Relaxed surfaces of Mn2Al3 (P4132)

Miller indices refer to the conventional cell with roughly a = 6.3 Å. A slab's termination, or an adsorbate's site, needn't be the most stable one. Unless it was free, the lattice is the bulk crystal's, which may come from another functional.

A (110) slab with Cl added as an adsorbate (24 Al, 1 Cl and 16 Mn atoms, net moment 0.9 μB), relaxed in RPBE with the first 21 atoms held:
41
Lattice="6.4993 0 0 0 9.2224 0 0 0 23.3862" pbc="T T F"
Al 4.249 5.325 5.983
Al 2.442 1.152 6.26
Al 3.015 7.647 6.59
Al 1.829 4.033 6.652
Mn 4.294 2.905 7.005
Mn 0.569 8.688 7.101
Al 0.284 2.019 7.603
Al 4.61 0.342 7.692
Mn 5.98 4.59 7.724
Mn 5.316 6.91 7.741
Al 1.285 6.467 8.254
Al 3.526 4.936 8.562
Mn 2.803 2.285 8.706
Mn 2.075 9.205 8.722
Mn 1.149 3.983 9.297
Mn 3.698 7.522 9.313
Al 5.186 3.066 9.628
Al 6.212 8.381 9.68
Al 5.649 5.722 10.059
Al 0.823 1.603 10.422
Al 4.073 0.702 10.464
Al 2.38 5.805 10.823
Al 2.961 3.147 11.213
Al 1.923 8.45 11.251
Mn 0.452 3.994 11.557
Mn 4.405 7.54 11.586
Mn 6.047 0.012 12.181
Mn 5.326 2.319 12.161
Al 0.278 6.546 12.423
Al 4.509 5.073 12.629
Mn 2.052 4.637 13.14
Mn 2.724 6.945 13.125
Al 1.36 1.973 13.204
Al 3.521 0.3 13.274
Mn 3.824 2.861 13.8
Mn 1.033 8.627 13.854
Al 6.29 3.916 14.227
Al 5.054 7.523 14.233
Al 5.688 1.159 14.626
Al 1.307 6.222 15.074
Cl 1.223 6.134 17.219

A (110) slab (24 Al and 16 Mn atoms, net moment 0.8 μB), relaxed in RPBE with the first 21 atoms held:
40
Lattice="6.4993 0 0 0 9.2224 0 0 0 23.3862" pbc="T T F"
Al 4.249 5.325 5.983
Al 2.442 1.152 6.26
Al 3.015 7.647 6.59
Al 1.829 4.033 6.652
Mn 4.294 2.905 7.005
Mn 0.569 8.688 7.101
Al 0.284 2.019 7.603
Al 4.61 0.342 7.692
Mn 5.98 4.59 7.724
Mn 5.316 6.91 7.741
Al 1.285 6.467 8.254
Al 3.526 4.936 8.562
Mn 2.803 2.285 8.706
Mn 2.075 9.205 8.722
Mn 1.149 3.983 9.297
Mn 3.698 7.522 9.313
Al 5.186 3.066 9.628
Al 6.212 8.381 9.68
Al 5.649 5.722 10.059
Al 0.823 1.603 10.422
Al 4.073 0.702 10.464
Al 2.401 5.807 10.827
Al 2.962 3.15 11.206
Al 1.937 8.463 11.257
Mn 0.449 4.006 11.574
Mn 4.398 7.543 11.591
Mn 6.056 0.022 12.183
Mn 5.324 2.326 12.166
Al 0.277 6.594 12.324
Al 4.533 5.061 12.631
Mn 2.066 4.621 13.14
Al 1.358 1.967 13.194
Mn 2.733 6.938 13.157
Al 3.533 0.289 13.282
Mn 3.814 2.845 13.795
Mn 1.042 8.626 13.88
Al 5.076 7.498 14.234
Al 6.265 3.883 14.297
Al 5.689 1.156 14.63
Al 1.003 6.204 14.899

A (110) slab (48 Al and 32 Mn atoms, net moment 0.4 μB), relaxed in r2SCAN:
80
Lattice="6.5532 0 0 0 9.3089 0 0 0 32.5993" pbc="T T F"
Al 4.063 5.43 7.27
Al 2.472 1.2 7.566
Al 3.068 7.848 7.849
Al 1.882 3.989 7.964
Mn 4.376 2.908 8.113
Mn 0.536 8.847 8.2
Al 0.304 2.05 8.943
Mn 6.05 4.655 8.881
Mn 5.391 7.017 8.892
Al 4.649 0.384 9.018
Al 1.348 6.56 9.431
Al 3.579 4.919 9.863
Mn 2.841 2.305 10.024
Mn 2.094 9.293 10.017
Mn 1.171 4.062 10.576
Mn 3.714 7.509 10.566
Al 5.242 3.108 10.931
Al 6.277 8.471 10.931
Al 5.796 5.809 11.274
Al 4.146 0.684 11.703
Al 0.784 1.623 11.684
Al 2.372 5.84 12.106
Al 2.949 3.118 12.499
Al 1.96 8.53 12.534
Mn 0.43 4.088 12.889
Mn 4.479 7.532 12.872
Mn 6.11 0.001 13.475
Mn 5.356 2.32 13.469
Al 4.582 4.98 13.639
Al 0.305 6.658 13.679
Al 1.314 1.988 14.343
Al 3.604 0.332 14.353
Mn 2.078 4.658 14.552
Mn 2.831 6.969 14.559
Mn 3.706 2.889 15.132
Mn 1.21 8.746 15.152
Al 6.23 3.859 15.509
Al 5.229 7.785 15.526
Al 5.737 1.164 15.877
Al 4.097 5.351 16.289
Al 0.82 6.285 16.31
Al 2.46 1.163 16.722
Al 1.952 3.851 17.074
Al 2.953 7.777 17.09
Mn 4.487 2.89 17.447
Mn 0.429 8.747 17.468
Mn 6.107 4.667 18.041
Mn 5.355 6.978 18.048
Al 0.328 1.995 18.246
Al 4.591 0.339 18.256
Al 3.582 4.978 18.92
Al 1.305 6.657 18.96
Mn 2.079 0.007 19.13
Mn 2.834 2.327 19.124
Mn 1.202 4.104 19.727
Mn 3.707 7.548 19.71
Al 5.237 3.107 20.065
Al 6.226 8.518 20.101
Al 5.649 5.796 20.493
Al 4.06 0.704 20.916
Al 0.87 1.643 20.897
Al 2.519 5.827 21.325
Al 3 3.165 21.668
Al 1.966 8.529 21.668
Mn 0.437 4.127 22.033
Mn 4.447 7.574 22.023
Mn 6.117 0.023 22.576
Mn 5.37 2.343 22.582
Al 0.303 6.717 22.737
Al 4.625 5.077 23.169
Al 1.372 1.943 23.581
Al 3.581 0.277 23.656
Mn 2.115 4.62 23.707
Mn 2.774 6.982 23.718
Mn 3.813 2.789 24.4
Mn 1.1 8.729 24.486
Al 5.158 7.647 24.635
Al 6.344 3.789 24.751
Al 5.749 1.127 25.033
Al 0.786 6.206 25.329

A (221) slab (120 Al and 80 Mn atoms), relaxed in r2SCAN with the first 62 atoms held:
200
Lattice="14.6116 0 0 5.6895 17.6057 0 0 0 25.051" pbc="T T F"
Al 9.441 4.963 10.679
Al 12.285 13.766 10.679
Al 4.932 0.354 10.875
Al 7.777 9.157 10.875
Mn 3.349 6.778 11.242
Mn 6.194 15.581 11.242
Al 13.167 2.135 11.395
Al 16.011 10.937 11.395
Mn 12.081 8.704 11.484
Mn 14.925 17.506 11.484
Al 7.039 4.531 11.889
Al 9.884 13.334 11.889
Al 3.215 2.144 12.085
Al 6.059 10.947 12.085
Mn 13.149 4.67 12.343
Al 15.774 5.628 12.338
Al 11.08 6.371 12.307
Mn 8.427 6.913 12.336
Mn 15.994 13.473 12.343
Al 18.618 14.431 12.338
Al 13.924 15.174 12.307
Mn 11.272 15.716 12.336
Mn 11.002 3.566 12.371
Al 5.77 6.92 12.437
Mn 13.847 12.369 12.371
Al 8.615 15.723 12.437
Al 1.213 0.282 12.482
Al 16.057 8.341 12.514
Al 4.058 9.085 12.482
Al 18.902 17.144 12.514
Mn 7.012 0.042 12.572
Mn 11.039 1.101 12.63
Mn 5.876 2.199 12.609
Al 8.567 2.312 12.632
Al 4.393 4.541 12.578
Mn 9.857 8.845 12.572
Mn 13.884 9.904 12.63
Mn 8.721 11.002 12.609
Al 11.412 11.114 12.632
Al 7.238 13.344 12.578
Al 15.277 2.999 12.851
Al 18.122 11.802 12.851
Al 13.613 7.193 13.047
Al 16.458 15.996 13.047
Mn 9.186 4.813 13.414
Mn 12.031 13.616 13.414
Al 4.391 0.17 13.567
Al 7.236 8.973 13.567
Mn 3.305 6.739 13.656
Mn 6.15 15.542 13.656
Al 12.875 2.567 14.061
Al 15.72 11.37 14.061
Al 9.051 0.179 14.258
Al 11.896 8.982 14.258
Mn 4.374 2.706 14.516
Al 6.998 3.663 14.51
Al 2.304 4.406 14.479
Mn 14.264 4.949 14.508
Mn 7.219 11.509 14.516
Al 9.843 12.466 14.51
Al 5.149 13.209 14.479
Mn 17.108 13.752 14.508
Mn 12.21 3.806 6.977
Mn 15.055 12.609 6.977
Al 10.017 8.542 7.625
Al 12.862 17.344 7.625
Al 11.059 1.522 7.814
Al 6.032 6.243 7.825
Al 13.904 10.325 7.814
Al 8.877 15.046 7.825
Mn 8.404 2.041 7.883
Mn 13.9 7.52 7.901
Mn 16.172 8.665 7.861
Mn 11.249 10.844 7.883
Mn 16.745 16.323 7.901
Mn 19.017 17.468 7.861
Al 1.313 0.787 7.981
Al 11.462 6.2 8.027
Al 4.157 9.59 7.981
Al 14.307 15.003 8.027
Al 5.795 2.039 8.073
Al 1.537 3.587 8.146
Mn 8.709 6.274 8.067
Al 8.64 10.842 8.073
Al 4.381 12.389 8.146
Mn 11.554 15.077 8.067
Al 4.267 4.234 8.166
Al 7.279 8.515 8.175
Al 7.112 13.037 8.166
Al 10.124 17.317 8.175
Mn 9.91 3.996 8.262
Mn 13.943 4.979 8.301
Mn 12.755 12.799 8.262
Mn 16.788 13.782 8.301
Al 3.531 6.911 8.521
Al 6.376 15.713 8.521
Al 13.741 2.303 8.638
Al 16.586 11.106 8.638
Al 7.267 4.177 9.035
Mn 12.138 8.757 9.036
Al 10.112 12.979 9.035
Mn 14.983 17.56 9.036
Mn 3.426 1.904 9.141
Mn 6.27 10.707 9.141
Al 15.791 6.456 9.553
Al 18.635 15.259 9.553
Al 11.989 4.131 9.927
Al 14.833 12.934 9.927
Al 5.244 8.348 10.096
Al 8.089 17.151 10.096
Al 11.695 0.095 10.239
Mn 14.338 0.068 10.155
Mn 7.333 6.644 10.211
Al 9.968 7.579 10.166
Al 14.54 8.898 10.239
Mn 17.183 8.871 10.155
Mn 10.178 15.447 10.211
Al 12.813 16.382 10.166
Al 7.365 1.517 10.326
Al 10.009 2.226 10.299
Mn 5.179 5.55 10.288
Al 13.107 6.526 10.347
Al 10.21 10.32 10.326
Al 12.854 11.029 10.299
Mn 8.023 14.353 10.288
Al 15.952 15.328 10.347
Mn 1.218 1.996 10.436
Mn 14.65 4.155 10.446
Al 2.747 4.28 10.429
Mn 4.063 10.799 10.436
Mn 17.495 12.958 10.446
Al 5.592 13.083 10.429
Mn 5.206 3.083 10.478
Mn 8.051 11.886 10.478
Mn 2.206 1.615 14.517
Mn 5.051 10.417 14.517
Al 11.617 4.977 14.617
Al 14.462 13.78 14.617
Al 7.295 6.392 14.704
Mn 15.697 6.879 14.715
Al 9.858 7.135 14.651
Al 10.139 15.195 14.704
Mn 18.541 15.682 14.715
Al 12.702 15.938 14.651
Mn 11.696 0.24 14.751
Al 14.382 0.356 14.849
Al 10.222 2.571 14.764
Mn 5.113 7.934 14.774
Mn 14.541 9.043 14.751
Al 17.227 9.159 14.849
Al 13.067 11.374 14.764
Mn 7.957 16.737 14.774
Al 6.512 1.074 15.015
Al 9.357 9.877 15.015
Al 4.856 5.249 15.206
Al 7.7 14.052 15.206
Mn 9.142 4.771 15.811
Mn 11.987 13.574 15.811
Mn 15.019 2.865 15.868
Mn 17.864 11.668 15.868
Al 13.129 7.041 15.959
Al 15.974 15.844 15.959
Al 4.052 0.583 16.297
Al 6.897 9.386 16.297
Al 3.161 6.96 16.407
Al 6.006 15.763 16.407
Al 12.808 1.739 16.74
Mn 5.465 2.945 16.678
Mn 10.903 8.486 16.669
Al 15.652 10.542 16.74
Mn 8.309 11.748 16.678
Mn 13.748 17.289 16.669
Al 8.143 2.419 16.847
Al 2.85 3.036 16.824
Al 15.701 5.232 16.837
Al 10.987 11.222 16.847
Al 5.694 11.839 16.824
Al 18.546 14.035 16.837
Al 1.419 0.645 16.904
Mn 10.338 0.761 16.9
Al 13.139 4.417 16.873
Al 4.263 9.448 16.904
Mn 13.183 9.564 16.9
Al 15.984 13.22 16.873
Mn 6.939 4.901 17.029
Mn 9.784 13.704 17.029
Mn 10.99 5.924 17.073
Mn 5.706 7.141 17.142
Al 8.551 7.108 17.096
Al 15.371 7.976 17.108
Mn 13.834 14.727 17.073
Mn 8.55 15.944 17.142
Al 11.396 15.911 17.096
Al 18.216 16.779 17.108
Al 10.667 3.348 17.336
Al 13.512 12.15 17.336
Mn 6.206 0.808 17.92
Al 4.339 4.996 17.884
Mn 9.05 9.611 17.92
Al 7.184 13.799 17.884

A (310) slab (72 Al and 48 Mn atoms), relaxed in r2SCAN:
120
Lattice="6.5532 0 0 0 20.749 0 0 0 26.5653" pbc="T T F"
Mn 5.42 18.962 6.994
Al 0.396 8.242 7.481
Al 5.981 12.872 7.675
Al 1.833 15.726 7.742
Mn 0.491 5.577 7.754
Mn 1.132 10.786 7.792
Al 0.63 2.96 7.914
Mn 2.993 8.913 7.982
Al 1.382 18.805 7.96
Al 2.988 4.502 8.102
Al 4.608 6.694 8.134
Mn 4.358 14.875 8.242
Mn 6.099 16.825 8.152
Al 6.244 0.403 8.316
Mn 3.639 20.206 8.302
Al 4.184 2.099 8.352
Al 2.347 13.096 8.38
Al 5.238 10.301 8.565
Al 3.634 17.453 8.662
Mn 2.081 6.877 9.123
Mn 5.335 4.319 9.22
Al 0.282 14.55 9.568
Al 1.964 1.21 9.717
Al 5.771 18.927 9.805
Mn 0.44 11.913 9.941
Al 0.765 9.136 9.969
Al 2.939 10.823 9.959
Mn 1.202 17.055 9.988
Al 4.572 12.994 10.144
Al 1.303 4.412 10.168
Mn 2.839 15.2 10.181
Mn 6.135 2.25 10.261
Al 6.24 6.596 10.363
Al 4.166 8.295 10.353
Mn 4.445 0.408 10.467
Mn 3.705 5.588 10.519
Al 2.42 19.312 10.523
Al 5.207 16.388 10.684
Al 3.602 2.958 10.902
Mn 5.356 10.568 11.229
Mn 2.087 13.131 11.183
Al 0.319 20.743 11.595
Al 1.972 7.332 11.749
Al 5.723 4.381 11.914
Mn 1.2 2.504 12.042
Mn 0.422 18.108 12.03
Al 1.325 10.655 12.147
Al 0.788 15.384 12.058
Al 2.94 17.047 12.101
Mn 2.833 0.679 12.262
Mn 6.117 8.476 12.272
Al 4.577 19.238 12.292
Al 6.232 12.852 12.365
Al 4.119 14.529 12.418
Mn 3.709 11.81 12.473
Mn 4.485 6.641 12.564
Al 2.461 4.758 12.669
Al 5.227 1.804 12.774
Al 3.607 9.165 12.903
Mn 2.072 19.336 13.244
Mn 5.348 16.775 13.32
Al 0.331 6.198 13.662
Al 1.951 13.559 13.791
Al 5.738 10.604 13.896
Mn 1.208 8.722 14
Al 0.843 0.834 14.146
Mn 0.432 3.553 14.091
Al 2.956 2.51 14.2
Mn 2.841 6.886 14.293
Mn 6.11 14.684 14.302
Al 1.301 16.873 14.272
Al 4.601 4.707 14.417
Mn 4.476 12.859 14.523
Mn 3.699 18.004 14.535
Al 6.216 19.064 14.464
Al 4.065 20.728 14.507
Al 2.446 10.981 14.65
Al 5.249 8.03 14.815
Al 3.595 15.368 14.969
Mn 2.079 4.794 15.335
Mn 5.364 2.231 15.382
Al 0.325 12.404 15.663
Al 1.93 19.724 15.881
Mn 0.428 9.774 16.046
Al 5.696 16.799 16.042
Mn 1.168 14.954 16.097
Al 0.889 7.067 16.211
Al 2.963 8.767 16.202
Mn 2.858 13.112 16.303
Mn 6.116 0.162 16.383
Al 1.296 2.368 16.42
Al 4.58 10.95 16.397
Mn 3.717 3.449 16.624
Al 6.216 4.539 16.605
Al 4.041 6.227 16.595
Mn 4.478 19.056 16.576
Al 5.241 14.153 16.847
Al 2.495 17.184 16.76
Al 3.559 0.812 16.996
Mn 2.058 11.044 17.344
Mn 5.357 8.485 17.441
Al 0.358 18.658 17.902
Al 1.961 5.061 18
Al 5.623 2.266 18.185
Al 0.908 13.264 18.212
Al 2.967 14.959 18.248
Mn 1.081 0.487 18.323
Mn 0.363 15.906 18.263
Al 1.331 8.668 18.431
Mn 2.822 19.287 18.412
Al 6.264 10.861 18.462
Mn 6.269 6.449 18.582
Al 4.659 17.306 18.605
Al 3.907 12.403 18.651
Mn 4.408 4.577 18.772
Mn 3.768 9.786 18.81
Al 5.11 20.386 18.823
Al 2.704 2.491 18.889
Al 3.672 7.121 19.083
Mn 2.143 17.149 19.57

A (111) slab (72 Al and 48 Mn atoms, net moment 4.3 μB), relaxed in r2SCAN:
120
Lattice="9.3089 0 0 0 15.9899 0 0 0 25.5638" pbc="T T F"
Al 1.791 2.586 7.246
Al 3.841 4.315 7.255
Al 1.295 5.181 7.274
Al 2.614 0.16 7.719
Al 8.1 5.707 7.702
Al 5.51 6.226 7.719
Al 7.261 8.309 7.813
Al 3.56 13.612 7.765
Al 0.83 14.099 7.823
Mn 0.055 0.692 8.106
Mn 6.374 3.745 8.087
Mn 0.469 7.595 8.239
Mn 4.694 8.668 8.234
Mn 1.822 11.724 8.237
Mn 5.167 15.653 8.159
Mn 2.334 9.343 8.719
Mn 6.984 1.4 8.794
Al 4.312 2.142 8.768
Al 8.985 3.298 8.796
Al 2.97 6.644 8.779
Al 9.036 10.122 8.775
Al 4.367 11.26 8.82
Al 7.645 14.732 8.815
Mn 6.985 12.063 9.084
Mn 2.311 4.025 9.443
Mn 6.409 9.773 9.739
Mn 9.279 12.631 9.713
Mn 5.224 13.749 9.75
Mn 1.755 1.729 9.792
Mn 4.631 4.671 9.797
Mn 0.539 5.678 9.812
Al 7.301 5.169 10.315
Al 5.452 7.177 10.328
Al 8.156 7.844 10.333
Al 2.672 13.168 10.328
Al 0.775 15.169 10.33
Al 3.506 15.835 10.316
Al 8.618 1.424 10.878
Al 6.134 2.771 10.905
Al 1.549 7.972 10.865
Al 3.972 9.425 10.881
Al 1.501 10.755 10.886
Al 6.22 15.985 10.9
Al 8.148 10.944 11.432
Al 5.438 11.606 11.431
Al 7.343 13.613 11.399
Al 3.483 2.948 11.497
Al 0.771 3.596 11.482
Al 2.684 5.611 11.462
Mn 1.755 1.019 12.091
Mn 5.231 5.071 12.084
Mn 9.293 6.11 12.094
Mn 6.433 9.054 12.088
Mn 0.56 13.036 12.052
Mn 4.661 14.1 12.075
Mn 6.99 6.737 12.525
Mn 2.343 14.705 12.504
Al 4.323 0.677 12.787
Al 7.669 4.083 12.783
Al 4.34 7.475 12.776
Al 8.995 8.671 12.788
Al 3.015 12.062 12.781
Al 8.978 15.468 12.777
Mn 2.335 9.409 13.039
Mn 6.997 1.44 13.06
Mn 0.007 2.045 13.489
Mn 5.214 3.11 13.511
Mn 1.778 7.091 13.476
Mn 4.638 10.035 13.47
Mn 0.577 11.074 13.48
Mn 6.41 15.127 13.473
Al 0.783 4.539 14.133
Al 3.494 5.201 14.132
Al 7.338 10.535 14.102
Al 5.425 12.549 14.081
Al 8.138 13.198 14.066
Al 2.688 2.533 14.164
Al 1.566 0.161 14.664
Al 6.155 5.39 14.678
Al 8.626 6.72 14.682
Al 6.203 8.174 14.699
Al 1.48 13.375 14.659
Al 3.963 14.721 14.686
Al 8.16 0.31 15.248
Al 5.429 0.977 15.234
Al 7.326 2.978 15.236
Al 3.502 8.302 15.231
Al 0.797 8.969 15.236
Al 2.647 10.976 15.249
Mn 0.57 2.396 15.814
Mn 1.755 6.372 15.824
Mn 5.193 10.467 15.751
Mn 9.285 11.475 15.767
Mn 6.41 14.416 15.772
Mn 4.625 3.514 15.851
Mn 6.966 12.121 16.121
Mn 2.33 4.083 16.48
Al 2.99 1.413 16.749
Al 9.021 4.886 16.744
Al 4.382 6.023 16.789
Mn 6.989 6.803 16.845
Al 7.625 9.502 16.784
Al 4.331 12.847 16.768
Al 8.966 14.003 16.796
Mn 2.33 14.746 16.77
Mn 6.476 4.421 17.327
Mn 0.04 7.477 17.33
Mn 5.124 8.55 17.325
Mn 0.512 0.492 17.405
Mn 1.72 12.4 17.477
Mn 4.71 15.453 17.457
Al 5.484 2.046 17.74
Al 8.214 2.534 17.798
Al 2.607 7.837 17.75
Al 0.856 9.919 17.845
Al 7.269 15.985 17.845
Al 3.446 10.439 17.862
Al 5.95 10.964 18.29
Al 8.495 11.831 18.309
Al 6.445 13.559 18.318

A (110) slab (48 Al and 32 Mn atoms), relaxed in r2SCAN with the first 40 atoms held:
80
Lattice="6.5532 0 0 0 9.3089 0 0 0 32.1705" pbc="T T F"
Al 4.096 0.696 11.72
Al 0.819 1.631 11.72
Al 2.457 5.818 12.149
Al 2.958 3.127 12.502
Al 1.957 8.51 12.502
Mn 0.435 4.096 12.883
Mn 4.48 7.54 12.883
Mn 6.113 0.005 13.459
Mn 5.355 2.322 13.459
Al 4.595 4.98 13.666
Al 0.32 6.656 13.666
Al 3.596 0.326 14.353
Al 1.318 2.001 14.353
Mn 2.078 4.66 14.561
Mn 2.837 6.976 14.561
Mn 3.712 2.885 15.136
Mn 1.203 8.751 15.136
Al 6.234 3.855 15.518
Al 5.234 7.781 15.518
Al 5.734 1.164 15.871
Al 4.096 5.35 16.3
Al 0.819 6.286 16.3
Al 2.457 1.164 16.729
Al 1.957 3.855 17.082
Al 2.958 7.781 17.082
Mn 4.48 2.885 17.463
Mn 0.435 8.751 17.463
Mn 6.113 4.66 18.039
Mn 5.355 6.976 18.039
Al 4.595 0.326 18.246
Al 0.32 2.001 18.246
Al 3.596 4.98 18.933
Al 1.318 6.656 18.933
Mn 2.078 0.005 19.141
Mn 2.837 2.322 19.141
Mn 1.203 4.096 19.716
Mn 3.712 7.54 19.716
Al 5.234 3.127 20.098
Al 6.234 8.51 20.098
Al 5.734 5.818 20.451
Al 4.139 5.377 7.211
Al 0.776 6.259 7.21
Al 2.457 1.164 7.579
Al 1.898 3.883 7.92
Al 3.017 7.753 7.919
Mn 4.366 2.881 8.129
Mn 0.549 8.754 8.129
Mn 6.088 4.634 8.841
Mn 5.38 7.003 8.842
Al 4.618 0.351 8.985
Al 0.297 1.976 8.985
Al 3.575 4.95 9.8
Al 1.34 6.686 9.8
Mn 2.074 0.001 10.024
Mn 2.841 2.326 10.024
Mn 1.177 4.097 10.562
Mn 3.738 7.539 10.562
Al 5.242 3.113 10.925
Al 6.226 8.523 10.925
Al 5.734 5.818 11.281
Al 4.05 0.689 20.894
Al 0.865 1.638 20.894
Al 2.457 5.818 21.333
Al 2.977 3.143 21.673
Al 1.938 8.493 21.673
Mn 0.424 4.107 22.022
Mn 4.491 7.529 22.022
Mn 6.104 0.021 22.569
Mn 5.364 2.306 22.569
Al 4.585 5.024 23.041
Al 0.33 6.612 23.042
Al 3.554 0.344 23.591
Al 1.361 1.983 23.59
Mn 2.093 4.639 23.728
Mn 2.822 6.997 23.728
Mn 3.804 2.835 24.412
Mn 1.111 8.801 24.412
Al 6.326 3.808 24.625
Al 5.142 7.828 24.625
Al 5.734 1.164 25.034

A (221) slab (120 Al and 80 Mn atoms), relaxed in r2SCAN with the first 62 atoms held:
200
Lattice="14.6116 0 0 5.6895 17.6057 0 0 0 24.988" pbc="T T F"
Mn 11.039 1.101 10.548
Mn 5.876 2.199 10.527
Al 8.567 2.312 10.55
Al 4.393 4.541 10.496
Mn 13.884 9.904 10.548
Mn 8.721 11.002 10.527
Al 11.412 11.114 10.55
Al 7.238 13.344 10.496
Al 15.277 2.999 10.768
Al 18.122 11.802 10.768
Al 13.613 7.193 10.964
Al 16.458 15.996 10.964
Mn 9.186 4.813 11.332
Mn 12.031 13.616 11.332
Al 4.391 0.17 11.484
Al 7.236 8.973 11.484
Mn 3.305 6.739 11.574
Mn 6.15 15.542 11.574
Al 12.875 2.567 11.978
Al 15.72 11.37 11.978
Al 9.051 0.179 12.175
Al 11.896 8.982 12.175
Mn 4.374 2.706 12.433
Al 6.998 3.663 12.428
Al 2.304 4.406 12.397
Mn 14.264 4.949 12.426
Mn 7.219 11.509 12.433
Al 9.843 12.466 12.428
Al 5.149 13.209 12.397
Mn 17.108 13.752 12.426
Mn 2.227 1.602 12.46
Al 11.606 4.956 12.526
Mn 5.072 10.405 12.46
Al 14.451 13.759 12.526
Al 7.282 6.377 12.603
Al 9.894 7.121 12.571
Al 10.126 15.18 12.603
Al 12.739 15.924 12.571
Mn 11.713 0.235 12.699
Al 14.403 0.347 12.722
Al 10.229 2.577 12.668
Mn 15.693 6.881 12.661
Mn 5.109 7.939 12.72
Mn 14.557 9.038 12.699
Al 17.248 9.15 12.722
Al 13.074 11.38 12.668
Mn 18.538 15.684 12.661
Mn 7.953 16.742 12.72
Al 6.502 1.035 12.94
Al 9.346 9.837 12.94
Al 4.838 5.229 13.136
Al 7.683 14.031 13.136
Mn 15.022 2.849 13.504
Mn 17.867 11.652 13.504
Mn 9.142 4.775 13.746
Al 13.072 7.009 13.656
Mn 11.986 13.578 13.746
Al 15.917 15.812 13.656
Al 4.1 0.602 14.15
Al 6.944 9.405 14.15
Al 3.12 7.018 14.347
Al 5.965 15.821 14.347
Mn 3.471 1.867 7.091
Mn 6.316 10.669 7.091
Al 7.214 4.014 7.198
Al 10.059 12.817 7.198
Al 15.861 6.578 7.72
Al 18.705 15.38 7.72
Al 11.886 4.261 7.918
Mn 7.427 6.635 7.862
Al 5.143 8.347 7.888
Al 14.73 13.063 7.918
Mn 10.271 15.438 7.862
Al 7.988 17.15 7.888
Mn 14.253 0.072 7.969
Mn 5.164 5.502 8.04
Mn 17.097 8.875 7.969
Mn 8.009 14.305 8.04
Al 11.636 0.078 8.149
Al 10.001 7.592 8.06
Al 14.481 8.881 8.149
Al 12.846 16.395 8.06
Al 7.367 1.513 8.208
Al 10.075 2.279 8.238
Al 2.701 4.246 8.157
Mn 14.554 4.302 8.156
Al 10.212 10.316 8.208
Al 12.919 11.082 8.238
Al 5.546 13.049 8.157
Mn 17.399 13.105 8.156
Al 13.116 6.547 8.271
Al 15.961 15.35 8.271
Mn 1.155 2.029 8.355
Mn 5.217 3.016 8.419
Mn 4 10.832 8.355
Mn 8.062 11.819 8.419
Al 9.36 4.93 8.622
Al 12.205 13.733 8.622
Al 4.936 0.28 8.736
Al 7.78 9.083 8.736
Al 13.124 2.202 9.134
Mn 3.381 6.774 9.125
Al 15.969 11.005 9.134
Mn 6.226 15.577 9.125
Mn 12.111 8.748 9.213
Mn 14.956 17.551 9.213
Al 7.033 4.572 9.846
Al 9.878 13.375 9.846
Al 3.225 2.172 10.021
Al 6.07 10.974 10.021
Al 11.076 6.385 10.186
Al 13.92 15.188 10.186
Mn 10.997 3.577 10.349
Mn 13.165 4.672 10.305
Al 15.798 5.615 10.258
Mn 8.411 6.904 10.252
Al 5.776 6.96 10.311
Mn 13.842 12.38 10.349
Mn 16.009 13.475 10.305
Al 18.643 14.418 10.258
Mn 11.256 15.707 10.252
Al 8.62 15.763 10.311
Al 1.239 0.264 10.38
Al 16.052 8.346 10.408
Al 4.083 9.067 10.38
Al 18.897 17.149 10.408
Mn 7.056 0.048 10.511
Mn 9.901 8.851 10.511
Mn 10.212 0.76 14.625
Al 12.86 1.675 14.646
Al 8.117 2.436 14.602
Mn 5.501 2.975 14.578
Mn 10.889 8.434 14.604
Mn 13.057 9.563 14.625
Al 15.705 10.477 14.646
Al 10.962 11.238 14.602
Mn 8.345 11.778 14.578
Mn 13.734 17.236 14.604
Al 2.853 3.015 14.703
Al 15.696 5.164 14.74
Al 5.698 11.818 14.703
Al 18.541 13.967 14.74
Al 13.121 4.401 14.78
Mn 6.913 4.928 14.776
Mn 5.764 7.083 14.839
Al 15.966 13.204 14.78
Mn 9.758 13.731 14.776
Mn 8.609 15.886 14.839
Al 1.453 0.601 14.856
Mn 10.951 5.947 14.872
Al 8.448 7.186 14.941
Al 4.298 9.404 14.856
Mn 13.796 14.75 14.872
Al 11.293 15.989 14.941
Al 15.203 7.892 15.109
Al 18.048 16.695 15.109
Al 10.646 3.237 15.468
Al 13.49 12.04 15.468
Mn 6.248 0.895 15.943
Mn 15.002 2.79 15.893
Mn 9.093 9.698 15.943
Mn 17.847 11.593 15.893
Al 4.373 5.072 16.044
Al 7.217 13.875 16.044
Al 12.746 7.466 16.408
Al 15.591 16.269 16.408
Al 8.989 4.997 16.511
Al 11.834 13.8 16.511
Mn 2.14 6.511 16.75
Mn 4.985 15.314 16.75
Mn 11.334 0.947 16.775
Al 6.89 8.58 16.84
Mn 14.179 9.75 16.775
Al 9.735 17.383 16.84
Al 8.716 1.126 16.906
Al 4.364 2.447 16.944
Al 6.894 3.273 16.893
Al 11.561 9.929 16.906
Al 7.209 11.25 16.944
Al 9.739 12.076 16.893
Al 13.989 0.443 16.966
Al 10.103 7.499 16.994
Mn 4.43 7.586 17.028
Al 16.834 9.246 16.966
Al 12.948 16.302 16.994
Mn 7.275 16.389 17.028
Mn 12.806 2.943 17.097
Mn 15.651 11.746 17.097
Mn 2.216 3.966 17.158
Mn 11.581 5.204 17.164
Al 14.372 5.161 17.168
Al 6.61 6.015 17.195
Mn 5.061 12.768 17.158
Mn 14.426 14.007 17.164
Al 17.216 13.964 17.168
Al 9.455 14.818 17.195
Al 1.907 1.381 17.425
Al 4.752 10.184 17.425
Mn 14.917 7.622 18.023
Mn 17.762 16.425 18.023
